Relaxed structures from a DFT study of interstitial O at the Frank partial of interstitial type in Si (Fd-3m)

They can include metastable forms and reference structures, such as a clean host or a free molecule. Learned potentials proposed many of the starting structures, and made any amorphous part.

The defect in the dipole's cell (OSi624), relaxed in r2SCAN:
625
Lattice="20.0514 -20.3168 -0.0005 20.2121 20.3168 -0.0013 0 0 15.3992" pbc="T T T"
Si 25.352 -12.405 0.018
Si 18.649 -9.758 0.018
Si 14.116 -9.163 0.004
Si 20.898 -9.01 0.038
Si 14.134 -6.772 0.043
Si 25.554 6.802 0.039
Si 18.796 9.021 0.037
Si 25.575 9.192 0.002
Si 21.043 9.773 0.017
Si 14.336 12.397 0.017
Si 25.365 -10.065 0.055
Si 27.649 -9.546 0.098
Si 27.648 -7.171 0.107
Si 20.926 -6.657 0.078
Si 29.931 -6.667 0.082
Si 23.206 -5.968 0.098
Si 16.37 -5.899 0.067
Si 29.953 -4.315 0.101
Si 23.254 -3.586 0.139
Si 16.384 -3.52 0.118
Si 11.799 -2.814 0.12
Si 18.662 -2.739 0.128
Si 21.033 2.752 0.127
Si 27.864 2.92 0.087
Si 23.308 3.538 0.115
Si 16.45 3.602 0.139
Si 23.323 5.919 0.065
Si 16.493 5.978 0.098
Si 9.777 6.554 0.13
Si 18.771 6.67 0.077
Si 12.042 7.13 0.115
Si 12.041 9.509 0.094
Si 14.322 10.052 0.056
Si 25.544 -2.877 0.167
Si 18.71 -0.366 0.191
Si 20.984 0.379 0.191
Si 14.165 2.89 0.166
Si 9.757 4.158 0.175
Si 25.529 -0.434 0.281
Si 14.175 0.469 0.279
Si 11.915 -0.298 0.425
Si 27.75 0.473 0.393
Si 8.299 -1.34 1.472
Si 31.44 1.387 1.468
Si 6.011 -1.137 1.597
Si 33.712 1.145 1.587
Si 35.825 -1.944 1.745
Si 33.71 -1.119 1.664
Si 5.954 1.124 1.655
Si 3.844 1.953 1.739
Si 37.817 1.979 1.732
Si 22.084 18.35 1.732
Si 19.75 -19.148 1.751
Si 17.559 -15.997 1.837
Si 6.384 -4.765 1.841
Si 8.503 -3.635 1.84
Si 31.183 3.671 1.836
Si 33.305 4.79 1.839
Si 22.128 16.009 1.835
Si 19.936 19.157 1.75
Si 24.116 -16.064 1.869
Si 19.753 -15.207 1.855
Si 26.44 -13.258 1.944
Si 13.08 -13.201 1.868
Si 19.75 -12.877 1.898
Si 15.264 -12.228 1.888
Si 21.983 -12.154 1.919
Si 15.273 -9.872 1.926
Si 10.808 -9.57 1.892
Si 17.502 -9.018 1.946
Si 10.855 -7.192 1.888
Si 33.329 -4.733 1.897
Si 35.623 -4.247 1.867
Si 6.361 4.734 1.898
Si 28.836 7.225 1.888
Si 22.191 9.035 1.945
Si 28.884 9.601 1.891
Si 24.418 9.896 1.924
Si 17.703 12.154 1.917
Si 24.427 12.252 1.886
Si 19.937 12.884 1.896
Si 26.611 13.227 1.866
Si 13.251 13.255 1.943
Si 19.934 15.215 1.853
Si 28.74 -10.453 2.029
Si 22.002 -9.821 1.96
Si 24.275 -9.204 1.983
Si 31.007 -7.528 2.03
Si 24.294 -6.846 2.018
Si 17.521 -6.656 1.988
Si 26.573 -6.254 2.042
Si 12.978 -6.031 1.971
Si 19.783 -5.881 2.006
Si 12.968 -3.595 2.035
Si 19.816 -3.518 2.048
Si 15.229 -2.738 2.05
O 29.106 -1.842 1.984
Si 24.461 2.761 2.049
Si 19.88 3.53 2.048
Si 26.713 3.643 2.034
Si 19.913 5.894 2.006
Si 26.709 6.073 1.972
Si 13.108 6.199 2.045
Si 22.174 6.673 1.987
Si 15.387 6.824 2.02
Si 8.693 7.487 2.04
Si 15.409 9.187 1.983
Si 17.683 9.818 1.959
Si 10.959 10.418 2.026
Si 26.595 -3.857 2.077
Si 28.914 -3.472 2.065
Si 22.105 -2.785 2.066
Si 22.123 -0.407 2.124
Si 17.57 0.421 2.124
Si 17.594 2.797 2.067
Si 10.791 3.152 2.135
Si 13.07 3.794 2.082
Si 15.304 -0.343 2.176
Si 24.385 0.363 2.176
Si 28.828 -0.29 2.438
Si 10.878 0.714 2.425
Si 8.826 -0.071 3.334
Si 30.909 0.242 3.404
Si 5.033 -1.926 3.544
Si 34.662 1.943 3.546
Si 32.475 -1.552 3.578
Si 2.878 -1.159 3.647
Si 36.814 1.172 3.648
Si 7.154 1.593 3.574
Si 20.761 -18.344 3.68
Si 36.836 -1.143 3.663
Si 2.846 1.153 3.663
Si 18.923 18.354 3.679
Si 20.829 -16.003 3.775
Si 23.046 -15.267 3.797
Si 16.464 -15.227 3.767
Si 23.075 -12.954 3.841
Si 16.43 -12.905 3.809
Si 18.643 -12.1 3.827
Si 11.954 -10.229 3.818
Si 9.707 -6.539 3.803
Si 5.18 -4.215 3.756
Si 9.727 -4.15 3.788
Si 32.236 -3.86 3.81
Si 7.444 3.878 3.819
Si 29.965 4.18 3.795
Si 34.507 4.233 3.754
Si 29.982 6.569 3.804
Si 32.122 7.724 3.797
Si 27.737 10.256 3.818
Si 21.048 12.113 3.825
Si 27.782 12.619 3.796
Si 23.26 12.924 3.808
Si 16.613 12.958 3.839
Si 23.223 15.245 3.766
Si 16.641 15.272 3.796
Si 18.856 16.012 3.773
Si 25.355 -12.401 3.87
Si 25.368 -10.06 3.908
Si 18.648 -9.759 3.868
Si 14.116 -9.163 3.854
Si 20.897 -9.012 3.889
Si 14.134 -6.772 3.892
Si 20.924 -6.66 3.928
Si 23.203 -5.974 3.947
Si 16.37 -5.9 3.917
Si 23.323 5.919 3.917
Si 16.493 5.978 3.948
Si 18.771 6.669 3.928
Si 25.554 6.804 3.896
Si 18.796 9.02 3.888
Si 25.574 9.193 3.854
Si 21.043 9.773 3.867
Si 14.321 10.052 3.907
Si 14.335 12.396 3.868
Si 27.654 -9.539 3.952
Si 27.652 -7.161 3.97
Si 29.928 -6.625 3.988
Si 29.946 -4.254 4.036
Si 23.248 -3.594 3.987
Si 16.384 -3.52 3.967
Si 25.538 -2.893 4.013
Si 11.799 -2.814 3.97
Si 18.662 -2.739 3.977
Si 18.71 -0.367 4.041
Si 20.984 0.379 4.042
Si 21.033 2.752 3.978
Si 14.165 2.89 4.016
Si 27.869 2.882 3.985
Si 23.308 3.538 3.969
Si 16.45 3.602 3.989
Si 9.757 4.158 4.026
Si 9.777 6.554 3.981
Si 12.042 7.131 3.968
Si 12.041 9.509 3.951
Si 25.497 -0.461 4.132
Si 14.175 0.469 4.129
Si 11.915 -0.298 4.275
Si 27.715 0.391 4.336
Si 8.299 -1.34 5.322
Si 6.011 -1.136 5.446
Si 31.449 1.429 5.378
Si 33.715 -1.107 5.497
Si 5.954 1.125 5.504
Si 33.72 1.158 5.47
Si 19.75 -19.147 5.601
Si 35.827 -1.942 5.585
Si 3.845 1.954 5.589
Si 37.817 1.981 5.584
Si 22.084 18.351 5.581
Si 19.936 19.159 5.599
Si 24.117 -16.064 5.719
Si 17.56 -15.994 5.687
Si 19.755 -15.204 5.704
Si 13.086 -13.192 5.72
Si 19.753 -12.872 5.748
Si 15.268 -12.223 5.739
Si 10.808 -9.571 5.743
Si 10.855 -7.193 5.738
Si 6.384 -4.765 5.691
Si 33.325 -4.722 5.738
Si 35.621 -4.244 5.716
Si 8.503 -3.635 5.69
Si 31.196 3.708 5.706
Si 6.361 4.735 5.748
Si 33.32 4.805 5.694
Si 28.836 7.223 5.741
Si 28.884 9.6 5.742
Si 24.427 12.253 5.737
Si 19.936 12.885 5.745
Si 26.611 13.227 5.716
Si 19.933 15.216 5.702
Si 22.127 16.01 5.684
Si 26.441 -13.257 5.794
Si 21.988 -12.146 5.769
Si 15.275 -9.869 5.776
Si 22.01 -9.81 5.81
Si 24.286 -9.185 5.834
Si 17.503 -9.016 5.797
Si 17.52 -6.656 5.838
Si 12.978 -6.032 5.821
Si 26.708 6.072 5.829
Si 22.173 6.673 5.838
Si 22.191 9.035 5.796
Si 15.408 9.188 5.834
Si 17.682 9.819 5.809
Si 24.418 9.897 5.776
Si 17.703 12.154 5.767
Si 13.25 13.263 5.789
Si 28.741 -10.451 5.881
Si 31.009 -7.526 5.898
Si 24.309 -6.821 5.869
Si 26.59 -6.206 5.893
Si 19.782 -5.882 5.856
Si 26.626 -3.796 5.931
Si 12.968 -3.596 5.885
Si 19.815 -3.519 5.898
Si 22.102 -2.788 5.916
Si 15.229 -2.739 5.899
Si 17.594 2.796 5.917
Si 24.462 2.752 5.9
Si 19.881 3.53 5.899
Si 26.712 3.642 5.9
Si 13.07 3.794 5.932
Si 19.913 5.894 5.856
Si 13.108 6.2 5.896
Si 15.386 6.824 5.87
Si 8.694 7.488 5.891
Si 10.96 10.42 5.885
Si 28.902 -3.152 5.962
Si 22.116 -0.411 5.979
Si 15.305 -0.344 6.026
Si 17.57 0.42 5.974
Si 24.378 0.351 6.033
Si 10.791 3.152 5.985
Si 28.82 -0.697 6.262
Si 10.878 0.714 6.274
Si 8.827 -0.071 7.184
Si 30.863 0.104 7.184
Si 5.033 -1.925 7.393
Si 32.528 -1.573 7.426
Si 7.155 1.594 7.423
Si 34.681 1.948 7.414
Si 20.761 -18.343 7.53
Si 2.878 -1.158 7.496
Si 36.835 -1.143 7.509
Si 2.846 1.154 7.513
Si 36.827 1.171 7.507
Si 18.922 18.354 7.527
Si 20.831 -16.001 7.625
Si 23.048 -15.264 7.647
Si 16.47 -15.224 7.62
Si 5.179 -4.213 7.605
Si 9.727 -4.15 7.638
Si 29.96 4.186 7.65
Si 34.514 4.237 7.61
Si 32.122 7.726 7.649
Si 27.782 12.619 7.646
Si 23.223 15.246 7.614
Si 16.64 15.274 7.645
Si 18.857 16.012 7.623
Si 23.078 -12.95 7.691
Si 16.433 -12.903 7.661
Si 25.358 -12.394 7.719
Si 18.645 -12.098 7.677
Si 11.954 -10.228 7.669
Si 18.65 -9.757 7.718
Si 14.116 -9.163 7.705
Si 20.899 -9.01 7.738
Si 14.134 -6.772 7.743
Si 9.707 -6.539 7.653
Si 32.245 -3.863 7.662
Si 7.445 3.878 7.669
Si 29.982 6.572 7.659
Si 25.553 6.803 7.748
Si 18.796 9.02 7.736
Si 25.574 9.193 7.706
Si 21.042 9.774 7.716
Si 27.737 10.256 7.668
Si 21.048 12.114 7.674
Si 14.335 12.402 7.715
Si 23.259 12.926 7.656
Si 16.613 12.959 7.689
Si 25.374 -10.051 7.757
Si 27.659 -9.523 7.8
Si 27.656 -7.14 7.816
Si 20.924 -6.659 7.778
Si 29.919 -6.557 7.821
Si 23.203 -5.971 7.797
Si 16.369 -5.9 7.767
Si 23.246 -3.594 7.838
Si 16.383 -3.52 7.817
Si 11.799 -2.814 7.82
Si 18.661 -2.74 7.828
Si 21.032 2.75 7.828
Si 27.894 2.835 7.817
Si 23.309 3.534 7.818
Si 16.449 3.601 7.838
Si 23.324 5.916 7.767
Si 16.493 5.977 7.797
Si 9.777 6.555 7.831
Si 18.771 6.669 7.777
Si 12.043 7.131 7.819
Si 12.041 9.511 7.804
Si 14.321 10.056 7.755
Si 29.935 -4.154 7.862
Si 25.532 -2.886 7.866
Si 18.707 -0.367 7.893
Si 20.98 0.378 7.896
Si 14.165 2.887 7.865
Si 9.757 4.159 7.876
Si 25.521 -0.463 7.979
Si 14.175 0.467 7.978
Si 11.915 -0.299 8.124
Si 27.783 0.305 8.124
Si 8.298 -1.34 9.171
Si 31.388 1.359 9.182
Si 6.01 -1.136 9.296
Si 33.677 1.152 9.3
Si 35.841 -1.943 9.438
Si 33.732 -1.11 9.356
Si 5.955 1.125 9.353
Si 3.847 1.955 9.437
Si 37.825 1.981 9.441
Si 22.083 18.35 9.43
Si 19.936 19.158 9.448
Si 19.756 -19.147 9.454
Si 17.563 -15.994 9.538
Si 6.383 -4.763 9.54
Si 8.503 -3.634 9.539
Si 31.188 3.657 9.544
Si 33.308 4.786 9.543
Si 22.128 16.01 9.534
Si 24.118 -16.062 9.569
Si 19.757 -15.203 9.555
Si 26.442 -13.254 9.643
Si 13.081 -13.205 9.569
Si 19.755 -12.872 9.598
Si 15.264 -12.23 9.589
Si 21.989 -12.144 9.619
Si 15.273 -9.873 9.626
Si 10.807 -9.571 9.593
Si 17.502 -9.018 9.647
Si 10.855 -7.193 9.588
Si 33.326 -4.728 9.592
Si 35.622 -4.244 9.566
Si 6.362 4.737 9.597
Si 28.834 7.223 9.592
Si 22.19 9.035 9.644
Si 28.883 9.601 9.593
Si 24.414 9.903 9.622
Si 17.705 12.154 9.615
Si 24.425 12.257 9.585
Si 19.937 12.885 9.595
Si 26.61 13.229 9.565
Si 13.251 13.261 9.639
Si 19.934 15.216 9.551
Si 28.741 -10.444 9.728
Si 22.011 -9.809 9.66
Si 24.287 -9.183 9.684
Si 31 -7.492 9.732
Si 24.31 -6.819 9.719
Si 17.52 -6.657 9.688
Si 26.59 -6.201 9.744
Si 12.977 -6.032 9.671
Si 19.782 -5.882 9.706
Si 12.967 -3.596 9.735
Si 19.815 -3.518 9.748
Si 15.228 -2.739 9.75
Si 24.467 2.751 9.749
Si 19.878 3.53 9.747
Si 26.727 3.615 9.734
Si 19.911 5.894 9.705
Si 26.714 6.056 9.67
Si 13.11 6.193 9.742
Si 22.171 6.673 9.685
Si 15.387 6.824 9.718
Si 8.695 7.493 9.739
Si 15.41 9.188 9.681
Si 17.684 9.818 9.658
Si 10.955 10.441 9.725
Si 26.627 -3.791 9.781
Si 28.904 -3.146 9.83
Si 22.103 -2.787 9.767
Si 22.127 -0.41 9.825
Si 17.568 0.42 9.825
Si 17.592 2.796 9.766
Si 10.791 3.15 9.834
Si 13.071 3.79 9.78
Si 15.303 -0.344 9.877
Si 24.395 0.354 9.878
Si 28.817 -0.704 10.133
Si 10.877 0.713 10.124
Si 8.826 -0.072 11.034
Si 30.865 0.087 11.046
Si 5.032 -1.926 11.243
Si 34.652 1.938 11.249
Si 32.535 -1.583 11.279
Si 2.876 -1.159 11.347
Si 36.808 1.17 11.348
Si 7.154 1.593 11.273
Si 20.769 -18.343 11.38
Si 36.84 -1.143 11.364
Si 2.852 1.153 11.363
Si 18.926 18.354 11.378
Si 20.832 -16.001 11.475
Si 23.048 -15.263 11.497
Si 16.466 -15.229 11.468
Si 23.079 -12.95 11.541
Si 16.43 -12.907 11.51
Si 18.643 -12.099 11.526
Si 11.954 -10.23 11.518
Si 9.706 -6.537 11.502
Si 5.18 -4.214 11.456
Si 9.726 -4.148 11.488
Si 32.246 -3.87 11.517
Si 7.444 3.877 11.518
Si 29.964 4.173 11.491
Si 34.51 4.229 11.458
Si 29.986 6.564 11.503
Si 32.122 7.723 11.497
Si 25.572 9.196 11.547
Si 27.735 10.26 11.515
Si 21.048 12.114 11.524
Si 27.781 12.622 11.494
Si 23.259 12.926 11.507
Si 16.615 12.957 11.536
Si 23.223 15.246 11.465
Si 16.643 15.271 11.492
Si 18.858 16.012 11.472
Si 25.358 -12.395 11.569
Si 25.373 -10.051 11.606
Si 18.649 -9.759 11.568
Si 27.658 -9.524 11.649
Si 14.116 -9.164 11.554
Si 20.898 -9.01 11.588
Si 14.134 -6.772 11.592
Si 20.924 -6.659 11.627
Si 23.203 -5.971 11.648
Si 16.369 -5.9 11.617
Si 23.322 5.918 11.613
Si 16.493 5.978 11.647
Si 18.771 6.67 11.627
Si 25.55 6.808 11.582
Si 18.796 9.021 11.586
Si 12.043 9.503 11.636
Si 21.043 9.773 11.566
Si 14.322 10.052 11.603
Si 14.338 12.396 11.562
Si 27.656 -7.141 11.664
Si 29.919 -6.558 11.673
Si 29.934 -4.152 11.725
Si 23.246 -3.594 11.689
Si 16.383 -3.52 11.667
Si 25.532 -2.885 11.717
Si 11.799 -2.814 11.67
Si 18.662 -2.739 11.677
Si 18.71 -0.367 11.741
Si 20.985 0.378 11.741
Si 21.032 2.751 11.675
Si 27.893 2.835 11.671
Si 14.165 2.888 11.716
Si 23.307 3.536 11.663
Si 16.449 3.602 11.688
Si 9.757 4.158 11.724
Si 9.777 6.553 11.678
Si 12.043 7.127 11.66
Si 25.524 -0.46 11.833
Si 14.174 0.468 11.829
Si 11.914 -0.299 11.975
Si 27.785 0.307 11.993
Si 8.298 -1.34 13.022
Si 31.391 1.356 13.037
Si 6.01 -1.137 13.146
Si 33.729 -1.12 13.214
Si 5.956 1.124 13.205
Si 33.679 1.144 13.152
Si 19.754 -19.149 13.296
Si 35.84 -1.948 13.289
Si 3.847 1.953 13.289
Si 37.822 1.979 13.278
Si 22.083 18.35 13.282
Si 19.935 19.157 13.301
Si 24.117 -16.064 13.418
Si 17.561 -15.996 13.387
Si 19.755 -15.204 13.404
Si 13.08 -13.206 13.418
Si 19.753 -12.873 13.447
Si 15.263 -12.231 13.438
Si 10.808 -9.569 13.44
Si 10.855 -7.192 13.437
Si 6.383 -4.764 13.39
Si 33.333 -4.738 13.441
Si 35.626 -4.249 13.414
Si 8.503 -3.634 13.39
Si 31.189 3.656 13.391
Si 6.361 4.734 13.446
Si 33.308 4.785 13.391
Si 28.835 7.228 13.433
Si 28.883 9.604 13.438
Si 24.427 12.253 13.435
Si 19.937 12.885 13.445
Si 26.611 13.228 13.415
Si 19.934 15.216 13.402
Si 22.127 16.01 13.384
Si 26.44 -13.259 13.492
Si 21.988 -12.146 13.468
Si 15.273 -9.873 13.475
Si 22.009 -9.811 13.509
Si 24.285 -9.186 13.533
Si 17.501 -9.018 13.496
Si 17.52 -6.657 13.537
Si 12.978 -6.031 13.52
Si 26.705 6.08 13.506
Si 22.173 6.674 13.535
Si 22.191 9.035 13.494
Si 15.409 9.188 13.532
Si 17.683 9.818 13.508
Si 24.417 9.897 13.472
Si 17.703 12.154 13.466
Si 13.256 13.251 13.486
Si 28.739 -10.455 13.574
Si 31.014 -7.547 13.55
Si 24.308 -6.822 13.569
Si 26.588 -6.208 13.593
Si 19.782 -5.882 13.556
Si 26.624 -3.798 13.631
Si 12.967 -3.595 13.585
Si 19.815 -3.518 13.598
Si 22.103 -2.786 13.617
Si 15.229 -2.738 13.599
Si 17.594 2.797 13.616
Si 24.46 2.758 13.594
Si 19.88 3.53 13.597
Si 26.704 3.657 13.556
Si 13.07 3.794 13.63
Si 19.912 5.894 13.555
Si 13.108 6.199 13.592
Si 15.387 6.824 13.569
Si 8.692 7.485 13.588
Si 10.961 10.405 13.56
Si 28.899 -3.155 13.696
Si 22.125 -0.408 13.673
Si 15.305 -0.344 13.726
Si 17.57 0.421 13.673
Si 24.389 0.358 13.725
Si 10.791 3.151 13.684
Si 28.812 -0.69 14.018
Si 10.878 0.714 13.974
Si 8.827 -0.072 14.884
Si 30.871 0.085 14.9
Si 5.033 -1.926 15.093
Si 32.52 -1.599 15.129
Si 7.155 1.593 15.124
Si 34.675 1.942 15.085
Si 20.76 -18.346 15.228
Si 2.878 -1.159 15.197
Si 36.832 -1.145 15.217
Si 2.846 1.153 15.213
Si 36.823 1.168 15.191
Si 18.92 18.354 15.231
Si 20.829 -16.004 15.324
Si 23.045 -15.269 15.346
Si 16.465 -15.227 15.318
Si 5.179 -4.214 15.306
Si 9.727 -4.149 15.338
Si 29.964 4.196 15.332
Si 34.51 4.23 15.306
Si 29.983 6.578 15.349
Si 32.122 7.728 15.345
Si 27.782 12.619 15.345
Si 23.223 15.244 15.315
Si 16.643 15.271 15.344
Si 18.858 16.011 15.323
Si 23.073 -12.957 15.39
Si 16.43 -12.906 15.359
Si 18.643 -12.099 15.376
Si 11.954 -10.227 15.367
Si 9.706 -6.538 15.352
Si 32.246 -3.895 15.363
Si 7.444 3.878 15.369
Si 27.737 10.256 15.365
Si 21.048 12.113 15.374
Si 23.26 12.924 15.357
Si 16.614 12.957 15.388
